Relaxed crystal structures

Gd2InSbO7 (Imma), relaxed in r2SCAN:
{"group": "Imma", "cell": {"a": 7.346, "b": 7.518, "c": 10.493}, "sites": [["Gd", "4a", 0, 0, 0], ["Gd", "4c", 0.25, 0.25, 0.25], ["In", "4d", 0.25, 0.25, 0.75], ["Sb", "4b", 0, 0, 0.5], ["O", "4e", 0, 0.25, 0.1287], ["O", "4e", 0, 0.25, 0.4345], ["O", "4e", 0, 0.25, 0.8534], ["O", "16j", 0.1991, 0.0251, 0.6247]]}

Gd6TeO12 (R-3), relaxed in r2SCAN:
{"group": "R-3", "cell": {"a": 9.925, "c": 9.48}, "sites": [["Gd", "18f", 0.0433, 0.2541, 0.6449], ["Te", "3a", 0, 0, 0], ["O", "18f", 0.0337, 0.2249, 0.4021], ["O", "18f", 0.0414, 0.183, 0.89]]}

Gd6WO12 (R-3), relaxed in HSE06:
{"group": "R-3", "cell": {"a": 9.895, "c": 9.479}, "sites": [["Gd", "18f", 0.0435, 0.2552, 0.6445], ["W", "3a", 0, 0, 0], ["O", "18f", 0.0337, 0.2245, 0.4017], ["O", "18f", 0.0375, 0.1796, 0.8897]]}
